Relaxed crystal structures

TiRu2Zn (Fm-3m), relaxed in PBEsol:
{"group": "Fm-3m", "cell": {"a": 6.019}, "sites": [["Ti", "4a", 0, 0, 0], ["Ru", "8c", 0.25, 0.25, 0.25], ["Zn", "4b", 0.5, 0.5, 0.5]]}
